Relaxed structures from a DFT study of S substituting for Co at the coincidence interface of B20 CoSi(001) with O-terminated α-quartz SiO2(0001)

They can include metastable forms and reference structures, such as a clean host or a free molecule. Learned potentials proposed many of the starting structures, and made any amorphous part.

A periodic cell (Co80O84SSi116, net moment 21.3 μB), relaxed in r2SCAN with the first 53 atoms held:
281
Lattice="8.7644 0 0 -4.3822 17.5288 0 0.4487 0.4788 22.386" pbc="T T T"
Si 4.961 2.106 0.055
Si 5.24 7.024 0.192
Co 1.742 8.999 0.379
Si 0.798 11.449 0.407
Si 0.875 2.585 0.453
Si -3.545 15.672 0.505
Si 0.904 15.664 0.513
Co 1.72 0.313 0.612
Co 6.08 4.742 0.554
Co 1.71 4.808 0.555
Si 0.775 6.864 0.585
Co 6.117 9.206 0.722
Co 1.696 13.531 0.729
Co 6.09 0.322 0.773
Co -2.66 13.545 0.801
Si -0.496 4.602 1.247
Si 8.269 0.207 1.279
Si -0.508 8.976 1.32
Si 3.877 13.313 1.329
Si 3.868 0.141 1.441
Co 3.057 2.437 1.383
Si 3.843 4.599 1.356
Co -1.408 6.84 1.446
Co 3.075 6.915 1.446
Si 3.875 9.056 1.356
Co -1.292 11.284 1.366
Si -0.504 13.457 1.439
Co 7.423 2.461 1.516
Co 2.893 11.208 1.535
Co -1.381 15.606 1.588
Co 3.031 15.618 1.562
Si 5.923 9.866 20.24
Si 1.779 1.91 20.289
Si 1.935 6.838 20.293
Si 1.665 12.05 20.29
Si -2.712 14.77 20.303
Si 1.408 17.558 20.334
Si 5.902 5.007 20.362
O 5.599 11.293 20.96
O 2.257 5.487 21.055
O 2.32 0.68 21.152
O 5.605 1.396 21.216
O 0.958 2.953 21.24
O -2.026 13.551 21.185
O 5.63 6.295 21.336
O 5.339 15.816 21.296
O 1.158 16.252 21.252
O 1.503 8 21.426
O 6.083 8.739 21.401
O 1.635 10.843 21.438
O 1.351 13.187 21.415
O 6.093 3.86 21.544
Si -2.283 12.115 22.076
Co 0.818 1.563 2.709
Si 1.708 3.798 2.702
Si 6.04 3.77 2.692
Co 0.816 5.922 2.73
Co 5.178 5.911 2.716
Si 6.032 8.149 2.741
Si 1.691 8.171 2.703
Co 0.774 10.275 2.665
Co 5.188 1.575 2.76
Co 5.179 10.336 2.786
Si -2.735 12.516 2.772
Si 1.656 12.562 2.791
Co 0.79 14.716 2.848
Co 5.146 14.707 2.8
Si 1.69 16.937 2.807
Si -2.721 16.951 2.789
Si -1.327 5.954 3.533
Si -1.363 10.352 3.529
Si 3.045 1.596 3.57
Si 7.445 1.595 3.58
Co 3.942 3.714 3.628
Si 3.05 5.966 3.554
Co -0.429 8.108 3.631
Co 3.935 8.1 3.641
Si 3.04 10.343 3.578
Si -1.36 14.737 3.642
Si 3.033 14.74 3.627
Co -0.415 3.708 3.66
Co -0.451 12.473 3.668
Co 3.907 12.486 3.703
Co -0.429 16.887 3.71
Co 3.932 16.891 3.715
Co 1.725 0.294 4.947
Co 6.142 0.301 4.946
Co 1.748 4.634 4.902
Co 6.149 4.618 4.873
Si 0.876 6.771 4.946
Si 5.252 6.764 4.934
Co 1.728 9.049 4.882
Co 6.1 9.023 4.891
Co -2.677 13.422 4.936
Si 0.886 2.41 4.993
Si 5.256 2.42 4.977
Si 0.84 11.164 4.968
Si 5.246 11.174 4.979
Co 1.734 13.403 4.956
Si -3.545 15.569 5.025
Si 0.848 15.566 5.046
Si -0.531 9.001 5.746
Si 3.856 0.217 5.848
Si -0.487 4.608 5.786
Si 3.889 4.584 5.772
Co -1.371 6.834 5.759
Co 3.013 6.829 5.808
Si 3.866 8.966 5.771
Co -1.388 11.23 5.832
Si -0.519 13.367 5.801
Si 3.865 13.376 5.827
Co -1.4 15.637 5.843
Si 8.226 0.222 5.895
Co 3.036 2.439 5.862
Co 7.391 2.482 5.876
Co 2.951 11.24 5.853
Co 2.96 15.642 5.875
Co 5.241 1.502 7.089
Co 0.752 1.56 7.141
Co 0.845 5.909 7.103
Co 5.225 5.901 7.063
Si 6.068 8.161 7.1
Co 0.835 10.251 7.069
Co 5.143 10.296 7.094
Si 1.707 3.755 7.15
Si 1.714 8.133 7.152
Si -2.737 12.54 7.183
Co 0.813 14.672 7.157
Co 5.134 14.724 7.176
Si -2.73 16.943 7.213
Si 6.103 3.717 7.266
Si 1.648 12.481 7.371
Si 1.691 16.947 7.369
Si -1.406 14.659 7.829
Si 3.086 5.957 7.949
Si -1.27 6.07 7.894
Co -0.429 8.154 7.934
Si 2.948 14.66 7.941
Si 3.22 1.592 8.046
Co 3.963 3.749 8.006
Co 3.918 8.084 8.042
Si 3.01 10.308 7.959
Si -1.253 10.417 7.999
Co 3.909 12.47 7.995
Co -0.542 12.583 8.03
Co -0.398 3.684 8.125
Si 7.367 1.597 8.226
Co -0.478 16.802 8.187
Co 3.905 16.919 8.183
Co 1.776 0.407 9.223
Co 6.269 4.84 9.195
Co 6.138 9.08 9.165
Co 1.79 4.67 9.294
Si 5.319 6.848 9.328
Co -2.749 13.393 9.346
Si 0.983 2.458 9.4
Si 0.896 6.89 9.437
Co 1.777 8.958 9.368
Si 5.23 11.128 9.448
Co 0.673 11.139 9.501
Co 1.673 15.9 9.467
Co 5.506 0.823 9.595
Co 1.922 13.328 9.596
Si -2.727 15.735 9.581
Co -0.291 14.501 9.773
Co 3.983 14.984 9.85
Si 4.124 4.69 10.03
Si -0.503 9.18 10.023
Co 2.976 11.071 10.029
Si -0.393 4.948 10.077
Co -1.274 7.087 10.108
Co 3.14 2.421 10.206
Si 4.035 9.048 10.167
Co 3.03 6.691 10.263
Si 3.099 17.406 10.256
Si -1.074 12.329 10.385
Si -0.792 17.498 10.444
Si 4.076 12.885 10.644
S 5.903 4.228 11.268
Si 1.63 14.689 11.33
Si 5.537 2.068 11.41
Si 1.923 5.113 11.451
Si 1.661 10.042 11.465
O 4.046 8.044 11.58
O 3.848 17.716 11.692
O 0.153 4.927 11.821
O 7.176 6.895 11.991
O -1.34 12.041 11.994
O -1.113 16.971 11.989
O 4.027 2.374 12.142
O 0.165 14.76 12.118
O 0.174 9.954 12.231
O 4.379 12.827 12.267
O 2.615 14.746 12.636
O 6.512 1.82 12.722
O 2.475 4.402 12.806
O 2.489 9.642 12.837
Si -0.711 5.978 12.916
Si 7.846 0.967 13.072
Si 3.626 8.536 13.098
Si -0.586 11.113 13.085
Si -0.489 15.926 13.059
Si 3.558 3.342 13.388
Si 3.657 13.749 13.373
O 0.3 1.901 13.604
O 0.502 6.751 13.655
O 4.872 9.217 13.821
O 0.458 12.032 13.9
O 0.58 16.747 13.933
O 7.299 5.022 13.981
O 3.039 7.323 13.994
O 4.752 4.146 14.092
O -1.545 10.334 14.093
O 4.725 14.684 14.098
O -1.508 15.187 14.05
O 3.095 17.467 14.256
O 2.829 2.337 14.395
O 2.931 12.795 14.441
Si 1.645 6.985 14.768
Si 1.327 1.977 14.87
Si 6.093 4.512 14.929
Si 6.04 9.572 14.862
Si -2.694 14.59 14.96
Si 1.738 17.036 15.018
Si 1.569 12.213 15.06
O -2.425 13.065 15.446
O 1.361 0.521 15.54
O 6.561 8.199 15.538
O 1.823 5.638 15.623
O 6.548 3.175 15.704
O 1.232 8.22 15.726
O 1.91 10.786 15.716
O 2.071 15.679 15.82
O 0.941 3.135 15.925
O 5.631 0.699 16
O 5.756 5.697 15.976
O 5.513 10.589 16.005
O 1.022 13.262 16.168
O -2.913 15.483 16.273
Si 1.475 9.535 16.629
Si 5.877 12.04 16.622
Si 1.407 4.488 16.683
Si 6.081 7.127 16.655
Si 6.022 2.074 16.773
Si -3.014 17.01 16.768
Si 1.476 14.639 16.902
O 4.719 7.658 17.339
O 4.533 12.561 17.346
O 0.105 9.927 17.39
O 4.74 2.662 17.548
O 0.109 4.928 17.527
O 2.707 4.311 17.62
O 0.18 15.305 17.578
O 4.377 17.145 17.605
O -1.677 17.275 17.628
O 2.65 9.272 17.694
O -1.666 11.893 17.68
O 7.228 1.789 17.799
O 7.254 6.99 17.758
O 2.636 14.316 17.981
Si 3.826 8.451 18.42
Si -0.616 10.921 18.436
Si 3.804 3.547 18.526
Si 3.795 13.344 18.548
Si -0.658 16.358 18.481
Si 8.182 0.761 18.6
Si -0.53 5.981 18.564
O 0.706 1.55 19.128
O 0.359 17.434 19.122
O 4.744 9.52 19.217
O 0.479 11.829 19.215
O 4.758 4.625 19.307
O 0.657 6.794 19.274
O 4.915 14.179 19.334
O 3.204 7.406 19.462
O -1.421 9.997 19.49
O 3.062 12.266 19.526
O -1.507 15.45 19.501
O 3.059 2.626 19.591
O 7.323 5.181 19.638
O 2.92 17.583 19.754

A periodic cell (Co80O84SSi116, net moment 21 μB), relaxed in r2SCAN with the first 53 atoms held:
281
Lattice="8.7644 0 0 -4.3822 17.5288 0 0.4487 0.4788 22.386" pbc="T T T"
Si 4.961 2.106 0.055
Si 5.24 7.024 0.192
Co 1.742 8.999 0.379
Si 0.798 11.449 0.407
Si 0.875 2.585 0.453
Si -3.545 15.672 0.505
Si 0.904 15.664 0.513
Co 1.72 0.313 0.612
Co 6.08 4.742 0.554
Co 1.71 4.808 0.555
Si 0.775 6.864 0.585
Co 6.117 9.206 0.722
Co 1.696 13.531 0.729
Co 6.09 0.322 0.773
Co -2.66 13.545 0.801
Si -0.496 4.602 1.247
Si 8.269 0.207 1.279
Si -0.508 8.976 1.32
Si 3.877 13.313 1.329
Si 3.868 0.141 1.441
Co 3.057 2.437 1.383
Si 3.843 4.599 1.356
Co -1.408 6.84 1.446
Co 3.075 6.915 1.446
Si 3.875 9.056 1.356
Co -1.292 11.284 1.366
Si -0.504 13.457 1.439
Co 7.423 2.461 1.516
Co 2.893 11.208 1.535
Co -1.381 15.606 1.588
Co 3.031 15.618 1.562
Si 5.923 9.866 20.24
Si 1.779 1.91 20.289
Si 1.935 6.838 20.293
Si 1.665 12.05 20.29
Si -2.712 14.77 20.303
Si 1.408 17.558 20.334
Si 5.902 5.007 20.362
O 5.599 11.293 20.96
O 2.257 5.487 21.055
O 2.32 0.68 21.152
O 5.605 1.396 21.216
O 0.958 2.953 21.24
O -2.026 13.551 21.185
O 5.63 6.295 21.336
O 5.339 15.816 21.296
O 1.158 16.252 21.252
O 1.503 8 21.426
O 6.083 8.739 21.401
O 1.635 10.843 21.438
O 1.351 13.187 21.415
O 6.093 3.86 21.544
Si -2.283 12.115 22.076
Co 0.817 1.569 2.69
Co 5.186 1.58 2.745
Si 1.704 3.808 2.688
Si 6.035 3.78 2.678
Co 0.811 5.934 2.727
Co 5.172 5.923 2.713
Si 1.688 8.181 2.71
Si 6.032 8.159 2.749
Co 0.773 10.284 2.668
Co 5.174 10.341 2.796
Si -2.733 12.519 2.784
Si 1.662 12.564 2.802
Co 5.151 14.704 2.805
Si -2.72 16.948 2.779
Si 1.687 16.932 2.802
Co 0.794 14.71 2.858
Si -1.334 5.975 3.533
Si -1.363 10.357 3.541
Si 3.044 1.601 3.553
Si 7.442 1.597 3.563
Co -0.421 3.727 3.631
Co 3.933 3.726 3.614
Si 3.045 5.984 3.551
Co -0.439 8.122 3.633
Co 3.93 8.117 3.649
Si 3.033 10.354 3.593
Si 3.04 14.737 3.633
Co -0.438 12.478 3.689
Co 3.904 12.49 3.728
Si -1.352 14.737 3.654
Co -0.424 16.88 3.709
Co 3.937 16.88 3.705
Co 6.13 4.642 4.847
Co 1.731 0.299 4.914
Co 6.137 0.294 4.926
Si 0.883 2.428 4.949
Si 5.239 2.427 4.942
Co 1.741 4.654 4.879
Si 0.863 6.79 4.944
Si 5.238 6.779 4.942
Co 6.085 9.032 4.908
Co 1.721 9.061 4.902
Si 0.844 11.169 5
Si 5.239 11.18 5.004
Co -2.671 13.424 4.954
Co 1.745 13.421 4.988
Si -3.524 15.566 5.027
Si 0.858 15.568 5.066
Si -0.502 4.629 5.746
Si 3.863 0.23 5.825
Si 8.25 0.235 5.825
Co 3.023 2.454 5.829
Co 7.362 2.493 5.787
Si 3.871 4.602 5.753
Co -1.384 6.839 5.781
Co 2.993 6.844 5.812
Si -0.536 8.997 5.761
Si 3.85 8.98 5.793
Co -1.391 11.217 5.837
Si -0.517 13.379 5.841
Co 2.957 11.266 5.904
Si 3.872 13.394 5.877
Co -1.376 15.635 5.878
Co 2.977 15.643 5.895
Co 5.224 1.526 7.054
Co 0.757 1.587 7.075
Si 1.693 3.766 7.13
Co 0.829 5.925 7.091
Co 5.184 5.912 7.072
Si 6.041 8.146 7.111
Co 0.826 10.255 7.109
Co 5.123 10.305 7.13
Si -2.685 17.029 7.142
Si 6.086 3.757 7.199
Si 1.696 8.145 7.168
Si -2.714 12.548 7.194
Co 0.865 14.694 7.204
Co 5.19 14.75 7.199
Si 1.685 16.965 7.333
Si 1.668 12.507 7.408
Si 7.388 1.581 7.947
Co -0.428 3.804 7.949
Si 7.454 6.01 7.938
Si -1.364 14.706 7.932
Si 3.191 1.625 8.032
Co 3.94 3.753 7.96
Si 3.034 5.968 7.951
Co -0.451 8.114 7.951
Si 2.986 10.337 8.031
Si -1.261 10.403 8.005
Co -0.53 12.545 7.993
Co 3.889 8.096 8.071
Co 3.951 12.488 8.093
Si 3.091 14.791 8.085
Co 3.92 16.945 8.147
Co -0.479 16.837 8.193
Co 1.719 0.488 9.187
Co 6.16 4.742 9.238
Co 6.131 9.053 9.172
Co 1.703 4.651 9.287
Si 5.298 6.826 9.341
Si -3.201 15.877 9.294
Co 1.751 8.944 9.41
Co -2.636 13.332 9.36
Si 0.691 2.454 9.523
Si 0.815 6.822 9.458
Si 5.28 11.117 9.451
Co 2.043 13.473 9.524
Co 1.678 16.043 9.477
Co 5.44 0.861 9.622
Co 0.713 11.155 9.553
Co 7.149 2.686 9.839
Co -0.142 14.317 9.769
Si 4.031 4.739 9.938
Si -0.53 9.11 10.013
Co -1.334 6.992 10.133
Co 3.006 11.107 10.143
Si 7.638 0.295 10.18
Co 3.036 2.518 10.196
Si -0.511 4.741 10.189
Co 2.963 6.708 10.245
Si 4.036 9.034 10.181
Si -1.052 12.228 10.42
Si 4.039 13.144 10.449
Si -0.878 17.628 10.464
S -3.286 14.743 11.057
Si 1.673 14.723 11.329
Si 5.687 2.155 11.407
Si 1.876 5.131 11.436
Si 1.535 9.965 11.457
O 4.035 8.056 11.604
O 3.821 17.695 11.742
O 0.184 4.954 11.905
O 4.255 2.822 11.987
O 7.093 6.798 12.008
O -1.381 11.98 12.027
O 4.044 12.544 12.035
O 0.162 14.823 12.031
O -1.163 17.019 11.985
O 0.116 9.867 12.32
O 2.58 14.632 12.682
O 6.468 1.837 12.823
O 2.507 4.55 12.819
O 2.496 9.729 12.783
Si -0.725 5.976 12.951
Si -0.501 15.953 13.015
Si 7.836 0.98 13.102
Si 3.596 8.595 13.1
Si -0.613 11.074 13.129
Si 3.614 3.496 13.342
Si 3.61 13.525 13.268
O 0.294 1.927 13.602
O 0.429 6.822 13.701
O 4.835 9.267 13.848
O 0.443 12.014 13.904
O 4.832 14.336 13.892
O 0.586 16.751 13.896
O 7.314 4.986 14.001
O 2.975 7.408 13.999
O -1.491 15.178 14.019
O 4.748 4.27 14.148
O 2.869 2.344 14.175
O -1.57 10.348 14.169
O 3.104 17.474 14.292
O 2.95 12.642 14.426
Si 1.404 1.999 14.791
Si 1.607 7.009 14.784
Si 6.001 9.583 14.905
Si -2.689 14.523 14.878
Si 6.116 4.519 14.972
Si 1.725 17.027 15.01
Si 1.561 12.152 15.063
O 1.475 0.552 15.476
O -2.336 13.072 15.516
O 1.842 5.642 15.591
O 6.522 8.198 15.552
O 6.53 3.144 15.696
O 1.87 10.722 15.717
O 1.186 8.177 15.811
O 2.046 15.659 15.796
O 1.065 3.139 15.884
O 5.611 0.673 16.014
O 5.821 5.681 16.052
O 5.49 10.598 16.053
O -3.09 15.508 16.081
O 1.066 13.225 16.169
Si 1.431 4.506 16.666
Si 6.087 7.134 16.693
Si 1.446 9.508 16.675
Si 5.883 12.05 16.657
Si -3.031 17.006 16.67
Si 5.997 2.057 16.775
Si 1.481 14.619 16.892
O 4.526 12.592 17.337
O 4.71 7.648 17.357
O 0.08 9.923 17.421
O 4.705 2.664 17.525
O 0.103 4.936 17.482
O 4.371 17.208 17.516
O 2.705 4.36 17.643
O 0.18 15.263 17.578
O -1.696 17.163 17.561
O 2.635 9.271 17.73
O -1.694 11.888 17.747
O 7.198 1.807 17.816
O 7.269 7.028 17.788
O 2.638 14.335 17.983
Si 3.824 8.452 18.435
Si 3.796 3.558 18.523
Si -0.624 10.919 18.47
Si 3.79 13.358 18.549
Si -0.658 16.328 18.468
Si 8.178 0.768 18.576
Si -0.524 5.975 18.552
O 0.702 1.537 19.131
O 0.342 17.419 19.12
O 4.754 9.528 19.206
O 0.479 11.837 19.219
O 4.762 4.62 19.308
O 0.674 6.775 19.26
O 4.913 14.189 19.332
O 3.216 7.412 19.488
O -1.403 9.986 19.53
O 3.06 12.273 19.522
O -1.498 15.439 19.51
O 3.051 2.627 19.579
O 7.321 5.176 19.623
O 2.913 17.569 19.722

A periodic cell (Co80O84SSi116, net moment 18.5 μB), relaxed in r2SCAN with the first 53 atoms held:
281
Lattice="8.7644 0 0 -4.3822 17.5288 0 0.4487 0.4788 22.386" pbc="T T T"
Si 4.961 2.106 0.055
Si 5.24 7.024 0.192
Co 1.742 8.999 0.379
Si 0.798 11.449 0.407
Si 0.875 2.585 0.453
Si -3.545 15.672 0.505
Si 0.904 15.664 0.513
Co 1.72 0.313 0.612
Co 6.08 4.742 0.554
Co 1.71 4.808 0.555
Si 0.775 6.864 0.585
Co 6.117 9.206 0.722
Co 1.696 13.531 0.729
Co 6.09 0.322 0.773
Co -2.66 13.545 0.801
Si -0.496 4.602 1.247
Si 8.269 0.207 1.279
Si -0.508 8.976 1.32
Si 3.877 13.313 1.329
Si 3.868 0.141 1.441
Co 3.057 2.437 1.383
Si 3.843 4.599 1.356
Co -1.408 6.84 1.446
Co 3.075 6.915 1.446
Si 3.875 9.056 1.356
Co -1.292 11.284 1.366
Si -0.504 13.457 1.439
Co 7.423 2.461 1.516
Co 2.893 11.208 1.535
Co -1.381 15.606 1.588
Co 3.031 15.618 1.562
Si 5.923 9.866 20.24
Si 1.779 1.91 20.289
Si 1.935 6.838 20.293
Si 1.665 12.05 20.29
Si -2.712 14.77 20.303
Si 1.408 17.558 20.334
Si 5.902 5.007 20.362
O 5.599 11.293 20.96
O 2.257 5.487 21.055
O 2.32 0.68 21.152
O 5.605 1.396 21.216
O 0.958 2.953 21.24
O -2.026 13.551 21.185
O 5.63 6.295 21.336
O 5.339 15.816 21.296
O 1.158 16.252 21.252
O 1.503 8 21.426
O 6.083 8.739 21.401
O 1.635 10.843 21.438
O 1.351 13.187 21.415
O 6.093 3.86 21.544
Si -2.283 12.115 22.076
Co 0.817 1.568 2.693
Co 5.181 1.578 2.742
Si 1.701 3.801 2.69
Si 6.032 3.775 2.68
Co 0.801 5.927 2.732
Co 5.165 5.918 2.717
Si 1.683 8.172 2.705
Si 6.021 8.15 2.749
Co 0.767 10.275 2.669
Co 5.173 10.332 2.793
Si -2.733 12.51 2.777
Si 1.652 12.558 2.793
Co 0.791 14.715 2.847
Co 5.151 14.695 2.8
Si -2.72 16.946 2.779
Si 1.69 16.935 2.806
Si -1.344 5.964 3.536
Si -1.374 10.347 3.537
Si 3.04 1.594 3.556
Si 7.437 1.586 3.564
Co -0.423 3.716 3.638
Co 3.929 3.719 3.619
Si 3.038 5.975 3.555
Co -0.442 8.108 3.633
Co 3.918 8.103 3.65
Si 3.033 10.341 3.581
Si -1.356 14.728 3.648
Si 3.04 14.737 3.626
Co -0.461 12.469 3.671
Co 3.917 12.481 3.71
Co -0.433 16.874 3.715
Co 3.946 16.886 3.681
Co 1.737 0.281 4.92
Co 6.125 0.293 4.935
Si 5.233 2.413 4.944
Co 1.733 4.641 4.88
Co 6.121 4.634 4.852
Co 1.712 9.05 4.893
Co 6.078 9.019 4.911
Co -2.669 13.411 4.949
Co 1.738 13.391 4.946
Si 0.878 2.407 4.96
Si 0.848 6.772 4.956
Si 5.225 6.77 4.952
Si 0.829 11.163 4.965
Si 5.235 11.163 5.001
Si -3.531 15.56 5.022
Si 0.856 15.563 5.047
Si 3.842 0.204 5.85
Si 8.257 0.222 5.823
Co 3.012 2.438 5.834
Co 7.36 2.474 5.788
Si -0.511 4.612 5.752
Si 3.859 4.588 5.762
Co -1.404 6.826 5.793
Co 2.976 6.837 5.824
Si -0.556 8.976 5.758
Si 3.842 8.959 5.795
Si -0.513 13.348 5.833
Si 3.87 13.386 5.834
Co 2.996 15.634 5.85
Co -1.402 11.218 5.851
Co 2.949 11.229 5.854
Co -1.406 15.604 5.877
Co 0.785 1.547 7.093
Co 5.221 1.52 7.058
Si 1.686 3.741 7.14
Co 0.82 5.901 7.101
Co 5.168 5.899 7.081
Si 6.023 8.14 7.148
Co 0.794 10.256 7.055
Co 5.097 10.284 7.137
Co 0.823 14.688 7.138
Si 6.077 3.74 7.189
Si 1.668 8.136 7.186
Si -2.722 12.524 7.217
Co 5.174 14.702 7.188
Si -2.706 16.939 7.236
Si 1.67 12.55 7.28
Si 1.689 16.957 7.303
Co -0.436 3.776 7.946
Si 7.427 5.964 7.939
Si -1.309 14.627 7.928
Si 2.979 14.768 7.941
Si 3.173 1.586 8.041
Si 7.397 1.552 7.955
Co 3.931 3.721 7.963
Si 3.021 5.951 7.956
Co -0.486 8.091 7.954
Si 2.927 10.317 7.991
Si -1.302 10.358 7.999
Co 3.889 12.467 8.005
Co 3.87 8.104 8.107
Co -0.482 12.443 8.067
Co -0.466 16.863 8.134
Co 3.911 16.968 8.085
Co 6.13 4.682 9.246
Co 6.109 9.097 9.236
Co 1.716 0.465 9.25
Co 1.696 4.614 9.3
Si 0.785 6.759 9.441
Si 5.256 6.801 9.369
Co 1.668 8.914 9.428
Co -2.778 13.425 9.369
Si 0.683 2.435 9.531
Si 5.16 11.135 9.462
Co 1.739 16.119 9.477
Co 5.387 0.931 9.607
Co 2.051 13.564 9.604
Si -2.602 15.821 9.717
Co 4.061 15.194 9.837
Co 7.149 2.658 9.851
Si 4.008 4.717 9.94
Co 2.739 11.155 10.05
S 0.571 12.136 10.017
Co -0.539 15.014 10.026
Co -1.392 6.872 10.136
Si -0.537 8.872 10.066
Co 3.042 2.482 10.213
Si -0.517 4.684 10.21
Co 2.942 6.697 10.231
Si 3.914 9.087 10.183
Si 3.223 17.742 10.193
Si 4.035 13.024 10.549
Si -0.808 17.473 10.519
Si -1.327 12.887 10.813
Si 1.702 14.916 11.31
Si 5.689 2.162 11.427
Si 1.877 5.123 11.445
Si 1.533 9.927 11.466
O 4.006 8.132 11.609
O 3.796 17.722 11.766
O 0.198 4.933 11.931
O 4.254 2.82 11.998
O 7.05 6.711 12.031
O 0.062 10.259 12.144
O 0.189 14.933 12.074
O 4.215 12.813 12.18
O -1.093 17.18 12.16
O -1.524 12.322 12.326
O 2.619 14.856 12.667
O 6.471 1.863 12.85
O 2.532 4.57 12.831
O 2.3 9.555 12.877
Si -0.706 5.961 12.97
Si 7.849 1.019 13.125
Si 3.561 8.575 13.129
Si -0.458 16.044 13.122
Si -0.655 11.252 13.198
Si 3.635 13.785 13.331
Si 3.64 3.518 13.352
O 0.324 1.961 13.597
O 0.451 6.859 13.669
O 4.766 9.334 13.859
O 3.036 7.339 14.025
O 0.427 12.087 14.035
O 4.816 14.639 13.975
O 0.654 16.766 14.014
O 4.796 4.288 14.13
O 7.38 4.993 14.07
O -1.571 10.327 14.115
O -1.441 15.212 14.081
O 2.898 2.384 14.21
O 3.152 17.539 14.349
O 2.923 12.864 14.439
Si 1.425 2.028 14.796
Si 1.617 7.041 14.774
Si 5.979 9.615 14.882
Si -2.671 14.618 14.937
Si 6.141 4.538 14.993
Si 1.605 12.258 15.125
Si 1.805 17.063 15.099
O 1.507 0.574 15.473
O 6.487 8.223 15.528
O -2.401 13.112 15.483
O 1.787 5.693 15.625
O 6.538 3.166 15.729
O 1.227 8.281 15.732
O 1.985 10.827 15.75
O 1.067 3.159 15.893
O 2.146 15.693 15.876
O 5.5 10.639 16.036
O 5.662 0.69 16.103
O 5.812 5.704 16.058
O -2.986 15.549 16.205
O 1.083 13.283 16.259
Si 1.48 9.585 16.644
Si 5.859 12.094 16.648
Si 1.407 4.53 16.68
Si 6.079 7.163 16.685
Si -3.021 17.078 16.709
Si 5.998 2.103 16.825
Si 1.499 14.686 16.959
O 4.494 12.628 17.324
O 4.706 7.675 17.358
O 0.092 10.008 17.356
O 4.676 2.702 17.518
O 0.072 4.935 17.491
O 4.337 17.287 17.48
O 0.171 15.362 17.558
O -1.724 17.279 17.644
O 2.68 4.396 17.661
O 2.618 9.281 17.739
O -1.708 11.939 17.733
O 7.274 7.059 17.771
O 7.174 1.89 17.904
O 2.616 14.38 18.085
Si 3.812 8.464 18.44
Si -0.635 10.954 18.442
Si 3.775 3.585 18.531
Si -0.535 5.996 18.549
Si -0.681 16.383 18.486
Si 8.159 0.805 18.59
Si 3.777 13.367 18.569
O 0.699 1.544 19.139
O 0.331 17.456 19.14
O 4.736 9.536 19.223
O 0.467 11.846 19.227
O 4.753 4.633 19.314
O 0.672 6.781 19.258
O 4.918 14.175 19.342
O 3.212 7.411 19.483
O -1.424 9.996 19.48
O 3.06 12.256 19.52
O -1.506 15.444 19.497
O 3.043 2.639 19.582
O 7.311 5.197 19.618
O 2.91 17.559 19.717
